Relaxed structures: In2H2O2SeS

In In2H2O2SeS, every In atom was replaced by Sc or Y. Each began in the structure of In2H2O2SeS, and the atoms and the lattice relaxed within its symmetry.

Sc2H2O2SeS (Pm), relaxed in PBEsol:
{"group": "Pm", "cell": {"a": 5.936, "b": 3.528, "c": 5.98, "beta": 108.95}, "sites": [["H", "1a", 0.3421, 0, 0.2074], ["H", "1b", 0.6608, 0.5, 0.7945], ["O", "1a", 0.1615, 0, 0.1401], ["O", "1b", 0.8394, 0.5, 0.8605], ["S", "1b", 0.2705, 0.5, 0.6658], ["Sc", "1a", 0.0101, 0, 0.7618], ["Sc", "1b", 0.0028, 0.5, 0.2411], ["Se", "1a", 0.7128, 0, 0.3287]]}

Y2H2O2SeS (Pm), relaxed in PBEsol:
{"group": "Pm", "cell": {"a": 6.01, "b": 3.814, "c": 6.509, "beta": 110.47}, "sites": [["H", "1a", 0.3428, 0, 0.1992], ["H", "1b", 0.6583, 0.5, 0.8019], ["O", "1a", 0.162, 0, 0.1379], ["O", "1b", 0.8373, 0.5, 0.8622], ["S", "1b", 0.2752, 0.5, 0.6729], ["Se", "1a", 0.7094, 0, 0.3216], ["Y", "1a", 0.0033, 0, 0.7599], ["Y", "1b", 0.0117, 0.5, 0.2444]]}

Y2H2O2SeS (Pm), held on the lattice of In2H2O2SeS, relaxed in r2SCAN:
{"group": "Pm", "cell": {"a": 6.033, "b": 3.734, "c": 6.262, "beta": 110.51}, "sites": [["H", "1a", 0.7503, 0, 0.6864], ["H", "1b", 0.2517, 0.5, 0.3171], ["O", "1a", 0.84, 0, 0.851], ["O", "1b", 0.1616, 0.5, 0.1511], ["S", "1a", 0.6627, 0, 0.2951], ["Se", "1b", 0.3311, 0.5, 0.6869], ["Y", "1a", 0.2346, 0, 0.9662], ["Y", "1b", 0.7679, 0.5, 0.0462]]}

Y2H2O2SeS (Pm), held on the lattice of In2H2O2SeS, relaxed in PBEsol:
{"group": "Pm", "cell": {"a": 6.034, "b": 3.717, "c": 6.16, "beta": 110.58}, "sites": [["H", "1a", 0.7572, 0, 0.6732], ["H", "1b", 0.2454, 0.5, 0.3289], ["O", "1a", 0.8406, 0, 0.8459], ["O", "1b", 0.16, 0.5, 0.1546], ["S", "1a", 0.667, 0, 0.2972], ["Se", "1b", 0.3274, 0.5, 0.687], ["Y", "1a", 0.2359, 0, 0.9743], ["Y", "1b", 0.7664, 0.5, 0.039]]}
